Relaxed structures from a DFT study of HCOOH adsorbed on bare Rh(111)

They can include metastable forms and reference structures, such as a clean host or a free molecule. Learned potentials proposed many of the starting structures, and made any amorphous part.

A slab (CH2O2Rh64), relaxed in r2SCAN+rVV10 with the first 32 atoms held:
69
Lattice="10.7142 0 0 -5.3571 9.2788 0 0 0 23" pbc="T T F"
Rh 0 1.546 5
Rh 2.679 1.546 5
Rh 5.357 1.546 5
Rh 8.036 1.546 5
Rh -1.339 3.866 5
Rh 1.339 3.866 5
Rh 4.018 3.866 5
Rh 6.696 3.866 5
Rh -2.679 6.186 5
Rh 0 6.186 5
Rh 2.679 6.186 5
Rh 5.357 6.186 5
Rh -4.018 8.506 5
Rh -1.339 8.506 5
Rh 1.339 8.506 5
Rh 4.018 8.506 5
Rh 1.339 0.773 7.187
Rh 4.018 0.773 7.187
Rh 6.696 0.773 7.187
Rh 9.375 0.773 7.187
Rh 0 3.093 7.187
Rh 2.679 3.093 7.187
Rh 5.357 3.093 7.187
Rh 8.036 3.093 7.187
Rh -1.339 5.413 7.187
Rh 1.339 5.413 7.187
Rh 4.018 5.413 7.187
Rh 6.696 5.413 7.187
Rh -2.679 7.732 7.187
Rh 0 7.732 7.187
Rh 2.679 7.732 7.187
Rh 5.357 7.732 7.187
Rh 5.357 0.002 9.345
Rh 1.337 2.311 9.332
Rh 4.017 2.315 9.329
Rh 6.692 2.312 9.34
Rh 9.368 2.312 9.328
Rh -0.002 4.646 9.333
Rh 2.671 4.642 9.334
Rh 5.354 4.64 9.333
Rh 8.031 4.641 9.333
Rh -1.338 6.968 9.345
Rh 1.332 6.974 9.346
Rh 4.006 6.964 9.335
Rh 6.693 6.961 9.332
Rh 5.348 9.277 9.337
Rh -2.66 9.267 9.373
Rh 2.659 9.275 9.356
Rh -0.01 1.547 11.485
Rh 2.659 1.558 11.488
Rh 5.316 1.602 11.505
Rh 8.059 1.569 11.508
Rh -1.345 3.863 11.482
Rh 1.334 3.859 11.485
Rh 4.008 3.877 11.485
Rh 6.689 3.886 11.49
Rh -0.009 6.134 11.479
Rh -2.703 6.175 11.482
Rh 2.688 6.17 11.49
Rh 5.347 6.187 11.489
Rh -4.047 8.505 11.487
Rh 4.013 8.493 11.498
Rh -1.383 8.505 11.562
Rh 1.319 8.469 11.684
H 6.718 0.844 12.466
C 0.482 8.073 13.417
O -0.746 8.234 13.575
H 2.112 7.655 14.219
O 1.187 7.749 14.495

A slab (CH2O2Rh64), relaxed in rev-vdW-DF2 with the first 32 atoms held:
69
Lattice="10.7806 0 0 -5.3903 9.3363 0 0 0 23.1426" pbc="T T F"
Rh 0 1.556 5.031
Rh 2.696 1.556 5.031
Rh 5.39 1.556 5.031
Rh 8.086 1.556 5.031
Rh -1.347 3.89 5.031
Rh 1.347 3.89 5.031
Rh 4.043 3.89 5.031
Rh 6.737 3.89 5.031
Rh -2.696 6.224 5.031
Rh 0 6.224 5.031
Rh 2.696 6.224 5.031
Rh 5.39 6.224 5.031
Rh -4.043 8.559 5.031
Rh -1.347 8.559 5.031
Rh 1.347 8.559 5.031
Rh 4.043 8.559 5.031
Rh 1.347 0.778 7.232
Rh 4.043 0.778 7.232
Rh 6.737 0.778 7.232
Rh 9.433 0.778 7.232
Rh 0 3.112 7.232
Rh 2.696 3.112 7.232
Rh 5.39 3.112 7.232
Rh 8.086 3.112 7.232
Rh -1.347 5.447 7.232
Rh 1.347 5.447 7.232
Rh 4.043 5.447 7.232
Rh 6.738 5.447 7.232
Rh -2.696 7.78 7.232
Rh 0 7.78 7.232
Rh 2.696 7.78 7.232
Rh 5.39 7.78 7.232
Rh 2.692 0.003 9.395
Rh 10.772 0.003 9.396
Rh 1.342 2.338 9.395
Rh 4.039 2.335 9.394
Rh 6.732 2.335 9.393
Rh 9.426 2.335 9.395
Rh -0.004 4.674 9.392
Rh 2.687 4.674 9.393
Rh 5.384 4.672 9.396
Rh 8.08 4.672 9.396
Rh -1.353 7.009 9.391
Rh 1.342 7.018 9.423
Rh 4.036 7.009 9.391
Rh 6.732 7.005 9.397
Rh 0.002 9.335 9.416
Rh 2.681 9.334 9.417
Rh -0.006 1.561 11.562
Rh 2.684 1.562 11.562
Rh 5.374 1.578 11.555
Rh 8.084 1.575 11.552
Rh -1.355 3.895 11.563
Rh 1.339 3.891 11.563
Rh 4.032 3.895 11.561
Rh 6.73 3.897 11.56
Rh -2.704 6.226 11.562
Rh -0.022 6.215 11.554
Rh 2.703 6.211 11.557
Rh 5.383 6.227 11.563
Rh -4.051 8.563 11.561
Rh -1.376 8.56 11.558
Rh 4.054 8.56 11.558
Rh 1.341 8.558 11.672
H 1.325 6.43 13.57
O 1.32 8.828 13.805
O 1.313 6.677 14.563
C 1.311 7.977 14.701
H 1.3 8.294 15.756

A slab (CH2O2Rh64), relaxed in vdW-DF2 with the first 32 atoms held:
69
Lattice="11.1738 0 0 -5.5869 9.6768 0 0 0 23.9867" pbc="T T F"
Rh 0 1.612 5.214
Rh 2.794 1.612 5.214
Rh 5.587 1.612 5.214
Rh 8.381 1.612 5.214
Rh -1.396 4.032 5.214
Rh 1.396 4.032 5.214
Rh 4.19 4.032 5.214
Rh 6.983 4.032 5.214
Rh -2.794 6.451 5.214
Rh 0 6.451 5.214
Rh 2.794 6.451 5.214
Rh 5.587 6.451 5.214
Rh -4.19 8.871 5.214
Rh -1.396 8.871 5.214
Rh 1.396 8.871 5.214
Rh 4.19 8.871 5.214
Rh 1.396 0.806 7.495
Rh 4.19 0.806 7.495
Rh 6.983 0.806 7.495
Rh 9.777 0.806 7.495
Rh 0 3.226 7.495
Rh 2.794 3.226 7.495
Rh 5.587 3.226 7.495
Rh 8.381 3.226 7.495
Rh -1.396 5.645 7.495
Rh 1.396 5.645 7.495
Rh 4.19 5.645 7.495
Rh 6.983 5.645 7.495
Rh -2.794 8.064 7.495
Rh 0 8.064 7.495
Rh 2.794 8.064 7.495
Rh 5.587 8.064 7.495
Rh 2.792 0.003 9.733
Rh 11.165 0.003 9.734
Rh 1.392 2.423 9.733
Rh 4.187 2.419 9.732
Rh 6.979 2.419 9.732
Rh 9.77 2.42 9.733
Rh -0.003 4.844 9.73
Rh 2.785 4.844 9.73
Rh 5.581 4.842 9.734
Rh 8.375 4.842 9.735
Rh -1.402 7.265 9.729
Rh 4.184 7.265 9.729
Rh 6.978 7.26 9.736
Rh 1.391 7.275 9.767
Rh 0.003 9.674 9.758
Rh 2.778 9.674 9.758
Rh -0.006 1.618 11.982
Rh 2.782 1.619 11.981
Rh 5.568 1.638 11.974
Rh 8.381 1.634 11.971
Rh -1.404 4.037 11.984
Rh 1.389 4.032 11.982
Rh 4.18 4.037 11.981
Rh 6.976 4.039 11.981
Rh -0.022 6.437 11.974
Rh 2.802 6.434 11.977
Rh -2.802 6.453 11.983
Rh 5.58 6.454 11.984
Rh -4.199 8.875 11.982
Rh -1.428 8.871 11.977
Rh 4.204 8.872 11.977
Rh 1.389 8.871 12.099
H 1.366 6.711 14.192
O 1.376 9.13 14.361
O 1.364 6.977 15.158
C 1.369 8.302 15.274
H 1.367 8.614 16.321

A slab (CH2O2Rh64), relaxed in rev-vdW-DF2 with the first 32 atoms held:
69
Lattice="10.7806 0 0 -5.3903 9.3363 0 0 0 23.1426" pbc="T T F"
Rh 0 1.556 5.031
Rh 2.696 1.556 5.031
Rh 5.39 1.556 5.031
Rh 8.086 1.556 5.031
Rh -1.347 3.89 5.031
Rh 1.347 3.89 5.031
Rh 4.043 3.89 5.031
Rh 6.737 3.89 5.031
Rh -2.696 6.224 5.031
Rh 0 6.224 5.031
Rh 2.696 6.224 5.031
Rh 5.39 6.224 5.031
Rh -4.043 8.559 5.031
Rh -1.347 8.559 5.031
Rh 1.347 8.559 5.031
Rh 4.043 8.559 5.031
Rh 1.347 0.778 7.232
Rh 4.043 0.778 7.232
Rh 6.737 0.778 7.232
Rh 9.433 0.778 7.232
Rh 0 3.112 7.232
Rh 2.696 3.112 7.232
Rh 5.39 3.112 7.232
Rh 8.086 3.112 7.232
Rh -1.347 5.447 7.232
Rh 1.347 5.447 7.232
Rh 4.043 5.447 7.232
Rh 6.738 5.447 7.232
Rh -2.696 7.78 7.232
Rh 0 7.78 7.232
Rh 2.696 7.78 7.232
Rh 5.39 7.78 7.232
Rh 5.39 0.002 9.407
Rh 1.344 2.327 9.392
Rh 4.04 2.331 9.389
Rh 6.733 2.329 9.399
Rh 9.426 2.328 9.389
Rh -0.003 4.674 9.392
Rh 2.688 4.672 9.394
Rh 5.386 4.669 9.393
Rh 8.08 4.67 9.393
Rh -1.348 7.011 9.406
Rh 1.341 7.017 9.405
Rh 4.031 7.007 9.395
Rh 6.734 7.005 9.393
Rh -2.678 9.326 9.432
Rh 2.676 9.333 9.416
Rh 5.38 9.335 9.398
Rh -0.009 1.557 11.558
Rh 2.676 1.569 11.56
Rh 5.351 1.611 11.575
Rh 8.108 1.579 11.579
Rh -1.353 3.888 11.554
Rh 1.343 3.883 11.557
Rh 4.033 3.9 11.557
Rh 6.731 3.91 11.562
Rh -2.719 6.214 11.554
Rh -0.007 6.174 11.55
Rh 2.704 6.21 11.562
Rh 5.38 6.226 11.561
Rh 4.038 8.547 11.569
Rh -4.072 8.558 11.56
Rh -1.39 8.559 11.63
Rh 1.326 8.522 11.744
H 6.758 0.85 12.544
C 0.489 8.13 13.498
O -0.744 8.303 13.661
H 2.135 7.711 14.297
O 1.202 7.814 14.582

A slab (CH2O2Rh64), relaxed in vdW-DF2 with the first 32 atoms held:
69
Lattice="11.1738 0 0 -5.5869 9.6768 0 0 0 23.9867" pbc="T T F"
Rh 0 1.612 5.214
Rh 2.794 1.612 5.214
Rh 5.587 1.612 5.214
Rh 8.381 1.612 5.214
Rh -1.396 4.032 5.214
Rh 1.396 4.032 5.214
Rh 4.19 4.032 5.214
Rh 6.983 4.032 5.214
Rh -2.794 6.451 5.214
Rh 0 6.451 5.214
Rh 2.794 6.451 5.214
Rh 5.587 6.451 5.214
Rh -4.19 8.871 5.214
Rh -1.396 8.871 5.214
Rh 1.396 8.871 5.214
Rh 4.19 8.871 5.214
Rh 1.396 0.806 7.495
Rh 4.19 0.806 7.495
Rh 6.983 0.806 7.495
Rh 9.777 0.806 7.495
Rh 0 3.226 7.495
Rh 2.794 3.226 7.495
Rh 5.587 3.226 7.495
Rh 8.381 3.226 7.495
Rh -1.396 5.645 7.495
Rh 1.396 5.645 7.495
Rh 4.19 5.645 7.495
Rh 6.983 5.645 7.495
Rh -2.794 8.064 7.495
Rh 0 8.064 7.495
Rh 2.794 8.064 7.495
Rh 5.587 8.064 7.495
Rh 5.589 0.003 9.748
Rh 1.394 2.409 9.729
Rh 4.187 2.415 9.724
Rh 6.979 2.412 9.738
Rh 9.77 2.411 9.724
Rh -0.003 4.845 9.727
Rh 2.785 4.844 9.733
Rh 5.582 4.84 9.73
Rh 8.375 4.84 9.731
Rh -1.395 7.269 9.744
Rh 1.39 7.278 9.746
Rh 4.176 7.264 9.733
Rh 6.98 7.261 9.73
Rh 5.575 9.676 9.736
Rh -2.768 9.661 9.783
Rh 2.767 9.67 9.763
Rh -0.011 1.613 11.976
Rh 2.772 1.629 11.98
Rh 8.417 1.639 12.001
Rh 5.538 1.684 11.994
Rh -1.403 4.025 11.974
Rh 1.391 4.025 11.975
Rh 4.18 4.048 11.977
Rh 6.975 4.061 11.981
Rh -2.818 6.439 11.971
Rh -0.007 6.39 11.951
Rh 2.798 6.44 11.985
Rh 5.576 6.453 11.979
Rh -4.226 8.87 11.981
Rh 4.179 8.854 11.995
Rh -1.449 8.873 12.067
Rh 1.371 8.818 12.254
H 7 0.912 12.907
C 0.509 8.533 14.058
O -0.73 8.648 14.185
H 2.164 8.233 14.945
O 1.221 8.298 15.187
